Relaxed crystal structures

Ni8Ir (I4/mmm), relaxed in r2SCAN:
{"group": "I4/mmm", "cell": {"a": 7.481, "c": 3.551}, "sites": [["Ni", "8h", 0.3318, 0.3318, 0], ["Ni", "8i", 0.3359, 0, 0], ["Ir", "2a", 0, 0, 0]]}

Fe2Ni3 (Cmmm), relaxed in r2SCAN:
{"group": "Cmmm", "cell": {"a": 3.524, "b": 17.745, "c": 3.531}, "sites": [["Ni", "2a", 0, 0, 0], ["Fe", "4i", 0, 0.2008, 0], ["Fe", "4i", 0, 0.4014, 0], ["Ni", "2c", 0.5, 0, 0.5], ["Ni", "4j", 0, 0.0982, 0.5], ["Ni", "4j", 0, 0.3009, 0.5]]}
